Relaxed structures from a DFT study of these cases:
- (2,4-dimethylpentadienyl)(ethylcyclopentadienyl)ruthenium adsorbed on a full inhibitor layer of butylphosphonic acid (bound by BuPO3H2 + OH* → PC4H10O3* + H2O; 3.4 per nm²) on amorphous SiO2 with 4.1 OH per nm²
- the reaction [C4H9O3P]H* + Ru(EtCp)(dmpd) → [C4H9O3P]Ru(EtCp)* + Hdmpd (Ru(EtCp)(dmpd) = (2,4-dimethylpentadienyl)(ethylcyclopentadienyl)ruthenium) at a full inhibitor layer of butylphosphonic acid (bound by BuPO3H2 + OH* → PC4H10O3* + H2O; 3.4 per nm²) on amorphous SiO2 with 4.1 OH per nm²
- the reaction O-H* + Ru(EtCp)(dmpd) → O-Ru(EtCp)* + Hdmpd (Ru(EtCp)(dmpd) = (2,4-dimethylpentadienyl)(ethylcyclopentadienyl)ruthenium) at a full inhibitor layer of butylphosphonic acid (bound by BuPO3H2 + OH* → PC4H10O3* + H2O; 3.4 per nm²) on amorphous SiO2 with 4.1 OH per nm²
- (2,4-dimethylpentadienyl)(ethylcyclopentadienyl)ruthenium adsorbed on a full inhibitor layer of butylphosphonic acid (bound by BuPO3H2 + OH* → PC4H10O3* + H2O; 3.4 per nm²), less one molecule per cell, on amorphous SiO2 with 4.1 OH per nm²
- the reaction [C4H9O3P]H* + Ru(EtCp)(dmpd) → [C4H9O3P]Ru(EtCp)* + Hdmpd (Ru(EtCp)(dmpd) = (2,4-dimethylpentadienyl)(ethylcyclopentadienyl)ruthenium) at a full inhibitor layer of butylphosphonic acid (bound by BuPO3H2 + OH* → PC4H10O3* + H2O; 3.4 per nm²), less one molecule per cell, on amorphous SiO2 with 4.1 OH per nm²
- the reaction O-H* + Ru(EtCp)(dmpd) → O-Ru(EtCp)* + Hdmpd (Ru(EtCp)(dmpd) = (2,4-dimethylpentadienyl)(ethylcyclopentadienyl)ruthenium) at a full inhibitor layer of butylphosphonic acid (bound by BuPO3H2 + OH* → PC4H10O3* + H2O; 3.4 per nm²), less one molecule per cell, on amorphous SiO2 with 4.1 OH per nm²

They can include metastable forms and reference structures, such as a clean host or a free molecule. Learned potentials proposed many of the starting structures, and made any amorphous part.

A slab (C23H56O68P4RuSi29), relaxed in r2SCAN+rVV10 with the first 34 atoms held:
181
Lattice="12.0481 0 0 -0.1842 12.0409 0 0 0 32.5" pbc="T T F"
H 6.495 8.504 6
H 1.397 2.37 6.221
H 5.891 4.253 6.189
H 11.44 11.547 6.236
O 0.269 11.591 6.618
O 0.771 2.226 6.933
O 8.161 3.645 7.092
H 10.633 4.226 7.212
Si 6.606 3.958 7.436
Si 6.571 8.685 7.449
Si 0.771 0.764 7.654
O 7.192 10.182 7.744
H 2.94 4.14 7.884
Si 9.444 3.98 8.027
O 5.941 2.668 8.148
O 7.549 7.546 8.092
O 5.076 8.57 8.086
O 2.237 0.405 8.21
O 6.488 5.182 8.481
O 9.145 0.083 8.704
O 11.695 0.874 8.784
O 9.067 5.368 8.81
O 3.884 10.753 8.875
O 9.703 2.679 8.951
Si 7.654 6.183 8.968
Si 7.948 10.878 9.001
Si 3.326 0.06 9.347
Si 10.2 1.178 9.301
Si 4.285 9.267 9.312
O 8.806 9.659 9.647
O 2.968 8.441 9.835
O 6.863 11.426 10.101
O 5.329 9.28 10.562
O 2.308 11.819 10.685
Si 3.004 4.31 9.332
O 3.037 5.905 9.487
O 4.474 1.162 9.66
Si 5.355 2.519 9.661
O 4.361 3.738 9.987
O 1.777 3.652 10.16
O 7.306 6.472 10.518
Si 2.861 7.034 10.595
O 6.531 2.674 10.775
O 10.314 1.075 10.903
Si 9.215 9.479 11.202
O 1.418 6.825 11.302
O 10.726 9.971 11.389
O 11.715 3.261 11.543
O 4.134 7.057 11.624
O 9.048 3.163 11.743
Si 1.278 3.341 11.673
Si 7.096 11.461 11.729
O 9.002 7.976 11.751
Si 10.447 2.342 11.917
Si 4.97 8.444 11.939
Si 7.592 2.472 11.979
Si 7.672 7.078 11.962
Si 1.988 0.331 12.112
O 7.842 0.883 12.08
O 8.252 10.409 12.079
O 1.975 1.961 12.192
O 0.282 11.892 12.262
O 6.388 7.923 12.548
O 1.624 4.606 12.663
Si 11.45 10.619 12.673
Si 1.125 6.152 12.75
O 5.911 11.123 12.772
O 3.949 9.263 12.886
O 7.994 5.897 13.013
O 0.374 9.421 13.16
O 11.622 6.242 13.264
O 2.683 11.639 13.254
O 10.737 1.786 13.397
O 7.146 2.904 13.479
H 5.097 5.996 13.505
O 1.873 7.18 13.787
O 10.368 11.179 13.756
Si 3.338 10.332 13.956
O 5.096 5.355 14.23
Si 1.119 8.551 14.293
Si 10.254 0.612 14.389
Si 5.95 11.302 14.45
Si 8.465 5.704 14.545
O 6.113 0.873 14.635
Si 7.364 1.865 14.72
O 8.739 0.992 14.762
O 9.133 4.262 14.781
Si 11.193 6.662 14.785
O 9.598 6.836 14.911
O 2.247 9.533 14.889
O 4.485 10.797 14.95
O 7.094 10.541 15.207
O -0.085 8.025 15.261
H 4.1 7.636 15.375
O 7.192 6.014 15.524
P 5.616 5.84 15.643
O 11.164 0.594 15.735
H 9.514 4.097 15.673
H 5.737 8.23 15.674
O 11.758 5.484 15.758
C 4.993 7.488 15.988
O 7.298 2.63 16.167
O 0.951 2.247 16.301
H 10.292 9.742 16.493
O 5.241 4.859 16.676
P 0.058 1.184 16.842
H 8.306 7.946 16.806
H 1.46 11.501 16.758
H 1.016 3.47 17.113
P 11.544 4.975 17.238
H 3.42 9.407 17.239
Ru 7.723 10.693 17.165
H 5.214 3.44 17.265
O 10.365 4.039 17.25
C 9.563 9.741 17.293
O 6.718 0.454 17.423
P 6.742 1.945 17.492
C 4.644 7.65 17.473
C 8.515 8.781 17.457
C 0.715 11.794 17.506
H 5.1 9.75 17.575
H -0.017 10.984 17.563
O 5.311 2.519 17.678
O 0.838 4.338 17.661
H 3.826 6.967 17.722
H 10.773 2.591 17.778
H 10.501 7.004 17.814
C 4.273 9.08 17.842
O 11.161 1.683 17.992
H 5.492 7.321 18.084
H 3.566 0.355 18.176
H 0.167 7.016 18.214
H 2.592 1.793 18.279
C 11.305 6.411 18.266
H 8.19 3.555 18.442
C 9.446 10.714 18.361
H 10.059 11.591 18.507
C 7.742 9.191 18.603
H 8.704 1.907 18.745
C 2.814 0.855 18.795
C 7.835 2.573 18.765
C 1.376 12.033 18.869
H 6.853 8.702 18.974
C 8.331 10.365 19.183
C 3.954 9.219 19.324
H 1.63 11.057 19.296
H 0.832 0.445 19.549
H 3.063 8.645 19.595
H 3.78 10.261 19.594
H 5.623 4.022 19.696
H 10.051 5.434 19.72
C 10.945 6.067 19.713
H 4.775 8.851 19.946
H 4.278 1.784 20.079
H 9.91 7.918 20.066
C 3.388 1.163 20.169
C 7.222 2.653 20.17
H 7.101 4.794 20.23
H 11.75 5.476 20.163
H 8.39 0.067 20.377
H 6.579 1.787 20.359
C 6.44 3.939 20.417
H 6.769 11.101 20.414
C 7.864 11.07 20.41
C 10.691 7.319 20.545
H 11.594 7.941 20.544
H 3.661 0.25 20.707
H 2.663 1.702 20.785
H 8.034 2.588 20.903
H 8.021 9.365 21.748
C 8.372 10.398 21.687
H 9.464 10.377 21.703
C 5.892 4.009 21.836
H 5.214 3.176 22.033
H 5.339 4.933 22.007
H 9.366 6.404 21.995
C 10.291 6.987 21.976
H 11.063 6.397 22.475
H 6.698 3.961 22.572
H 10.127 7.89 22.564
H 8.026 10.927 22.576

A slab (C16H48O68P4Si29), relaxed in r2SCAN+rVV10 with the first 34 atoms held:
165
Lattice="12.0481 0 0 -0.1842 12.0409 0 0 0 30" pbc="T T F"
H 6.495 8.504 6
H 1.397 2.37 6.221
H 5.891 4.253 6.189
H 11.44 11.547 6.236
O 0.269 11.591 6.618
O 0.771 2.226 6.933
O 8.161 3.645 7.092
H 10.633 4.226 7.212
Si 6.606 3.958 7.436
Si 6.571 8.685 7.449
Si 0.771 0.764 7.654
O 7.192 10.182 7.744
H 2.94 4.14 7.884
Si 9.444 3.98 8.027
O 5.941 2.668 8.148
O 7.549 7.546 8.092
O 5.076 8.57 8.086
O 2.237 0.405 8.21
O 6.488 5.182 8.481
O 9.145 0.083 8.704
O 11.695 0.874 8.784
O 9.067 5.368 8.81
O 3.884 10.753 8.875
O 9.703 2.679 8.951
Si 7.654 6.183 8.968
Si 7.948 10.878 9.001
Si 3.326 0.06 9.346
Si 10.2 1.178 9.301
Si 4.285 9.267 9.312
O 8.806 9.659 9.647
O 2.968 8.441 9.835
O 6.863 11.426 10.101
O 5.329 9.28 10.562
O 2.308 11.819 10.685
Si 3.01 4.296 9.33
O 3.013 5.891 9.466
O 4.47 1.164 9.659
Si 5.36 2.515 9.663
O 4.377 3.744 9.99
O 1.798 3.6 10.154
O 7.323 6.459 10.52
Si 2.86 7.024 10.575
O 6.531 2.628 10.789
O 10.348 1.104 10.902
Si 9.192 9.481 11.216
O 1.415 6.804 11.282
O 10.674 10.029 11.471
O 11.727 3.289 11.558
O 4.144 7.029 11.58
Si 1.295 3.316 11.671
O 9.029 7.97 11.74
Si 7.094 11.492 11.709
O 9.034 3.171 11.78
Si 10.452 2.369 11.923
Si 4.992 8.391 11.924
O 7.95 0.865 12.041
Si 7.596 2.438 11.996
Si 7.691 7.074 11.961
Si 2.008 0.293 12.135
O 8.168 10.361 12.107
O 1.963 1.927 12.214
O 0.32 11.824 12.349
O 6.443 7.975 12.501
O 1.7 4.584 12.641
Si 1.156 6.122 12.733
O 5.854 11.33 12.734
Si 11.426 10.603 12.775
O 4 9.242 12.876
O 8.029 5.922 13.024
O 11.678 6.155 13.3
O 0.258 9.35 13.291
O 2.744 11.606 13.256
O 10.765 1.802 13.393
O 7.045 2.772 13.486
O 1.92 7.159 13.744
O 10.368 11.218 13.867
Si 3.367 10.274 13.953
H 4.379 5.55 14.126
O 5.118 6.14 14.318
Si 1.13 8.475 14.338
Si 10.286 0.693 14.447
Si 5.939 11.307 14.394
Si 8.533 5.613 14.524
H 7.949 10.31 14.456
O 9.173 4.148 14.587
O 8.74 0.986 14.767
Si 7.382 1.877 14.818
O 6.209 0.777 14.934
Si 11.291 6.482 14.863
O 2.265 9.491 14.871
O 7.101 10.313 14.909
O 4.541 10.724 14.947
O 9.697 6.678 14.991
O 0.028 7.837 15.356
H 9.559 3.915 15.49
O 7.277 5.862 15.546
O 11.184 0.866 15.784
O 11.896 5.265 15.756
P 5.718 5.897 15.775
O 7.368 2.81 16.143
H 5.763 8.251 16.061
H 3.346 7.446 16.265
H 11.346 10.211 16.337
O 5.141 4.701 16.417
C 5.455 7.406 16.688
H 0.827 10.995 16.747
O 10.194 3.769 16.898
P 11.535 4.402 17.044
C 3.998 7.531 17.141
C 11.871 10.768 17.12
O 0.671 3.422 17.175
H 3.899 9.682 17.2
P 11.197 0.291 17.274
H 5.1 3.175 17.28
H 6.137 7.381 17.544
H 0.372 2.508 17.575
O 9.573 11.913 17.645
O 5.474 2.38 17.731
P 7.041 2.465 17.664
H 8.978 0.513 17.836
H 3.757 6.682 17.788
C 3.698 8.84 17.868
O 7.675 1.204 18.115
O 11.875 1.284 18.15
H 0.305 8.948 18.121
H 2.625 8.865 18.082
H 6.97 4.754 18.181
H 10.813 6.299 18.266
H 8.594 4.084 18.369
C 11.606 5.556 18.412
H 0.515 6.085 18.355
C -0.099 9.929 18.397
C 7.537 3.911 18.584
H 10.938 9.748 18.777
H 5.547 9.13 18.982
H 1.731 10.839 19.063
C 4.477 9.014 19.165
C 0.768 10.541 19.492
H 4.147 9.906 19.7
H 10.518 4.285 19.779
C 11.453 4.856 19.763
H 4.336 8.157 19.83
H 0.209 4.124 19.885
H 0.307 11.462 19.855
C 7.277 3.754 20.082
H 6.238 3.453 20.252
H 1.507 8.67 20.302
H 6.931 5.847 20.432
H 7.901 2.948 20.478
C 0.993 9.573 20.645
H 8.593 5.35 20.667
C 7.556 5.046 20.843
H 10.68 6.584 20.783
C 11.472 5.84 20.927
H 0.366 6.397 20.913
H 0.045 9.264 21.091
H 1.602 10.022 21.431
H 10.354 4.595 22.304
C 7.302 4.91 22.337
C 11.295 5.148 22.271
H 0.054 4.435 22.452
H 6.255 4.666 22.534
H 7.91 4.11 22.766
H 7.538 5.831 22.871
H 11.29 5.865 23.093

A slab (C30H68O68P4RuSi29), relaxed in r2SCAN+rVV10 with the first 34 atoms held:
200
Lattice="12.0481 0 0 -0.1842 12.0409 0 0 0 32.5" pbc="T T F"
H 6.495 8.504 6
H 1.397 2.37 6.221
H 5.891 4.253 6.189
H 11.44 11.547 6.236
O 0.269 11.591 6.618
O 0.771 2.226 6.933
O 8.161 3.645 7.092
H 10.633 4.226 7.212
Si 6.606 3.958 7.436
Si 6.571 8.685 7.449
Si 0.771 0.764 7.654
O 7.192 10.182 7.744
H 2.94 4.14 7.884
Si 9.444 3.98 8.027
O 5.941 2.668 8.148
O 7.549 7.546 8.092
O 5.076 8.57 8.086
O 2.237 0.405 8.21
O 6.488 5.182 8.481
O 9.145 0.083 8.704
O 11.695 0.874 8.784
O 9.067 5.368 8.81
O 3.884 10.753 8.875
O 9.703 2.679 8.951
Si 7.654 6.183 8.968
Si 7.948 10.878 9.001
Si 3.326 0.06 9.347
Si 10.2 1.178 9.301
Si 4.285 9.267 9.312
O 8.806 9.659 9.647
O 2.968 8.441 9.835
O 6.863 11.426 10.101
O 5.329 9.28 10.562
O 2.308 11.819 10.685
Si 3.007 4.29 9.332
O 2.994 5.886 9.471
O 4.47 1.166 9.661
Si 5.366 2.517 9.673
O 4.38 3.748 9.989
O 1.8 3.58 10.154
O 7.322 6.464 10.517
Si 2.855 7.023 10.577
O 6.517 2.629 10.826
O 10.351 1.108 10.902
Si 9.213 9.482 11.204
O 1.415 6.796 11.301
O 10.705 10.014 11.433
O 11.728 3.289 11.571
O 4.154 7.024 11.567
Si 1.298 3.303 11.673
O 9.053 7.971 11.725
Si 7.104 11.485 11.708
O 9.025 3.162 11.814
Si 10.449 2.366 11.933
Si 7.706 7.09 11.948
Si 5 8.387 11.92
O 7.956 0.858 12.036
Si 7.586 2.426 12.039
Si 2.024 0.284 12.143
O 8.188 10.358 12.1
O 1.964 1.916 12.223
O 0.345 11.795 12.366
O 6.465 8.001 12.481
O 1.727 4.569 12.638
O 5.871 11.317 12.743
Si 1.175 6.102 12.752
Si 11.439 10.574 12.755
O 4.002 9.23 12.873
O 8.061 5.943 13.005
O 0.249 9.312 13.291
O 2.776 11.607 13.26
O 10.779 1.782 13.393
O 11.714 6.09 13.369
O 7.04 2.718 13.544
H 4.599 5.49 13.722
O 1.938 7.156 13.744
O 10.349 11.178 13.809
Si 3.381 10.265 13.954
O 5.133 6.19 14.117
Si 1.14 8.462 14.341
H 7.915 10.182 14.3
Si 10.296 0.646 14.419
Si 5.968 11.265 14.4
Si 8.525 5.657 14.522
O 9.098 4.171 14.597
O 8.755 0.943 14.742
Si 7.403 1.83 14.883
Si 11.315 6.455 14.921
O 2.267 9.492 14.868
O 7.145 10.267 14.872
O 6.239 0.715 14.996
O 9.721 6.674 15.019
O 4.566 10.682 14.954
O 0.063 7.814 15.379
H 9.505 3.906 15.486
O 7.24 6.01 15.486
P 5.672 5.776 15.56
O 11.231 0.745 15.734
O 5.248 4.423 15.945
O 11.896 5.281 15.893
H 3.07 6.909 15.943
H 2.586 1.742 16.06
H 4.34 1.649 16.243
H 5.304 8.048 16.181
H 10.869 10.128 16.185
O 7.491 2.677 16.256
C 5.089 7.079 16.645
C 3.422 1.97 16.732
H 3.447 3.046 16.848
O 10.15 3.675 16.819
H 0.426 10.431 16.836
C 3.587 6.899 16.906
H 2.029 11.669 16.903
P 11.497 4.261 17.046
O 0.62 3.259 17.083
C 11.407 10.49 17.066
P 11.113 0.18 17.232
H 3.412 5.905 17.332
H 3.693 11.32 17.326
H 3.228 8.957 17.44
H 0.37 2.314 17.474
O 9.653 0.14 17.636
H 5.674 7.026 17.568
H 5.966 11.392 17.565
H 7.043 9.997 17.659
C 2.773 11.773 17.698
P 7.24 2.597 17.821
H 8.04 4.793 17.838
H 1.889 7.879 17.768
C 2.981 7.961 17.822
O -0.001 1.025 18.046
C 3.174 1.19 17.989
O 5.947 1.84 17.993
H 6.288 4.745 18.026
H 11.253 8.563 17.972
H 9.05 1.122 18.07
C 6.292 10.57 18.204
H 4.353 3.751 18.286
C 11.059 9.603 18.261
C 7.22 4.304 18.374
H 5.433 9.921 18.388
O 8.438 1.979 18.53
H 10.786 5.995 18.504
H 9.985 9.681 18.461
C 11.525 5.188 18.578
H 2.429 11.218 18.571
H 0.463 5.648 18.705
C 2.609 1.705 19.171
C 4.154 3.622 19.34
C 3.419 7.828 19.275
H 0.863 9.873 19.309
H 7.743 11.74 19.275
H 4.492 7.995 19.396
H 10.262 3.707 19.5
C 11.839 9.916 19.531
C 6.874 11.124 19.498
H 1.929 1.071 19.735
Ru 4.709 1.544 19.683
C 11.184 4.247 19.737
H 3.196 6.827 19.658
C 3.032 2.908 19.821
H 11.957 3.476 19.816
H 8.045 6.55 19.764
H 11.634 10.945 19.846
C 7.381 4.504 19.88
H 6.307 6.364 19.873
H 2.9 8.548 19.914
H 4.527 4.414 19.985
H 7.238 10.297 20.124
H 8.35 4.118 20.206
C 7.255 5.975 20.263
H 4.066 10.691 20.299
C 5.919 11.913 20.333
H 6.622 3.925 20.415
H 11.754 7.916 20.357
C 11.511 8.94 20.652
C 4.597 11.556 20.668
H 10.445 8.967 20.895
C 6.408 1.11 21.025
H 7.355 1.625 20.969
H 1.702 4.124 20.957
H 10.249 5.737 20.968
C 2.404 3.303 21.126
C 11.033 4.977 21.065
H 11.953 5.529 21.293
C 4.252 0.512 21.547
H 1.849 2.482 21.585
H 0.019 9.164 21.565
C 5.277 1.48 21.796
H 3.156 3.664 21.83
C 7.312 6.199 21.767
H 3.263 0.509 21.98
H 9.777 3.484 22.009
H 7.238 7.258 22.021
C 10.702 4.03 22.209
H 8.246 5.818 22.189
H 11.493 3.288 22.342
H 6.491 5.678 22.267
H 5.198 2.341 22.443
H 10.58 4.563 23.154

A slab (C23H56O68P4RuSi29), relaxed in r2SCAN+rVV10 with the first 34 atoms held:
181
Lattice="12.0481 0 0 -0.1842 12.0409 0 0 0 32.5" pbc="T T F"
H 6.495 8.504 6
H 1.397 2.37 6.221
H 5.891 4.253 6.189
H 11.44 11.547 6.236
O 0.269 11.591 6.618
O 0.771 2.226 6.933
O 8.161 3.645 7.092
H 10.633 4.226 7.212
Si 6.606 3.958 7.436
Si 6.571 8.685 7.449
Si 0.771 0.764 7.654
O 7.192 10.182 7.744
H 2.94 4.14 7.884
Si 9.444 3.98 8.027
O 5.941 2.668 8.148
O 7.549 7.546 8.092
O 5.076 8.57 8.086
O 2.237 0.405 8.21
O 6.488 5.182 8.481
O 9.145 0.083 8.704
O 11.695 0.874 8.784
O 9.067 5.368 8.81
O 3.884 10.753 8.875
O 9.703 2.679 8.951
Si 7.654 6.183 8.968
Si 7.948 10.878 9.001
Si 3.326 0.06 9.347
Si 10.2 1.178 9.301
Si 4.285 9.267 9.312
O 8.806 9.659 9.647
O 2.968 8.441 9.835
O 6.863 11.426 10.101
O 5.329 9.28 10.562
O 2.308 11.819 10.685
Si 3.008 4.292 9.332
O 2.994 5.888 9.47
O 4.469 1.166 9.659
Si 5.364 2.516 9.669
O 4.382 3.75 9.989
O 1.803 3.587 10.157
O 7.315 6.465 10.513
Si 2.853 7.024 10.577
O 6.525 2.621 10.811
O 10.343 1.1 10.902
Si 9.199 9.479 11.213
O 1.413 6.806 11.298
O 10.679 10.027 11.474
O 11.726 3.279 11.556
O 4.153 7.023 11.564
Si 1.294 3.308 11.674
O 9.04 7.966 11.73
Si 7.094 11.486 11.707
O 9.029 3.164 11.795
Si 10.449 2.362 11.926
Si 7.696 7.078 11.949
Si 4.996 8.386 11.921
Si 7.594 2.427 12.02
Si 2.011 0.287 12.138
O 7.953 0.854 12.051
O 8.168 10.352 12.108
O 1.965 1.921 12.221
O 0.322 11.822 12.347
O 6.461 7.996 12.485
O 1.692 4.58 12.641
Si 1.147 6.116 12.746
O 5.847 11.319 12.724
Si 11.434 10.599 12.778
O 3.997 9.227 12.875
O 8.036 5.912 12.992
O 11.67 6.141 13.325
O 0.27 9.349 13.297
O 2.741 11.588 13.259
O 10.764 1.798 13.396
O 7.059 2.742 13.52
H 4.568 5.498 13.654
O 1.909 7.153 13.756
O 10.379 11.21 13.871
Si 3.365 10.257 13.956
O 5.078 6.19 14.093
H 7.849 10.127 14.24
Si 1.127 8.468 14.351
Si 5.942 11.283 14.38
Si 10.306 0.684 14.456
Si 8.482 5.668 14.526
O 9.091 4.196 14.659
O 8.769 0.98 14.803
Si 7.391 1.848 14.854
Si 11.251 6.499 14.873
O 2.272 9.474 14.888
O 7.128 10.294 14.857
O 4.546 10.703 14.947
O 6.231 0.734 14.955
O 9.657 6.732 14.97
O 0.013 7.841 15.364
P 5.616 5.7 15.514
O 7.182 6.008 15.466
H 9.476 3.945 15.554
O 11.264 0.854 15.758
O 5.247 4.313 15.808
O 11.786 5.284 15.811
H 2.936 6.623 16.145
O 7.415 2.712 16.221
H 5.104 7.909 16.217
H 11.348 10.192 16.402
C 5.002 6.917 16.67
H 0.891 10.871 16.756
O 10.157 3.685 16.932
H 6.064 9.859 16.996
P 11.415 4.462 17.122
C 3.549 6.618 17.052
H 8.52 9.739 17.133
C -0.123 10.747 17.149
P 11.359 0.328 17.256
O 0.632 3.631 17.408
H 3.487 5.602 17.454
H 5.654 6.899 17.549
H 7.821 8.158 17.494
H 3.039 8.626 17.642
P 7.036 2.489 17.733
H 0.434 2.643 17.671
H 3.703 10.982 17.68
O 9.739 12.034 17.728
O 5.63 1.952 17.927
H 6.651 4.764 17.874
C 8.477 8.944 17.878
H 9.22 0.697 17.95
H 9.478 8.521 17.976
C 5.778 10.177 17.986
O 0.082 1.301 18.072
H 10.447 6.374 18.127
C 2.986 7.616 18.061
H 1.922 7.4 18.2
O 7.954 1.405 18.34
H 8.326 4.369 18.261
H 0.082 8.927 18.259
C 11.262 5.697 18.41
H 0.137 6.285 18.42
C 4.517 10.764 18.354
C 7.286 4.094 18.458
C -0.113 9.983 18.478
Ru 6.251 0.084 18.675
H 10.936 10.025 18.921
C 6.623 10.101 19.145
H 1.915 10.353 19.068
C 7.983 9.476 19.218
H 4.73 7.893 19.335
C 3.688 7.576 19.412
C 0.913 10.483 19.486
H 8.695 10.205 19.619
H 0.78 11.557 19.646
C 4.59 11.096 19.739
H 10.065 4.515 19.762
C 11.001 5.083 19.785
H 6.486 6.286 19.785
H 3.668 6.565 19.83
C 6.926 4.19 19.937
H 7.943 8.654 19.945
H 11.789 4.36 20.018
H 5.896 3.849 20.084
H 3.212 8.249 20.127
C 5.896 10.705 20.217
H 8.112 5.94 20.331
H 3.822 11.591 20.315
C 7.068 5.625 20.438
H 7.565 3.524 20.527
H 10.203 6.908 20.601
H 0.946 8.663 20.663
C 0.811 9.738 20.809
C 10.936 6.141 20.879
H 11.901 6.656 20.934
H 6.268 10.852 21.221
H 11.879 9.885 21.27
H 1.568 10.073 21.52
C 6.61 5.806 21.877
H 5.55 5.561 21.98
H 9.617 5.046 22.203
C 10.585 5.552 22.237
H 6.748 6.835 22.213
H 11.33 4.816 22.547
H 7.166 5.155 22.555
H 10.533 6.322 23.008
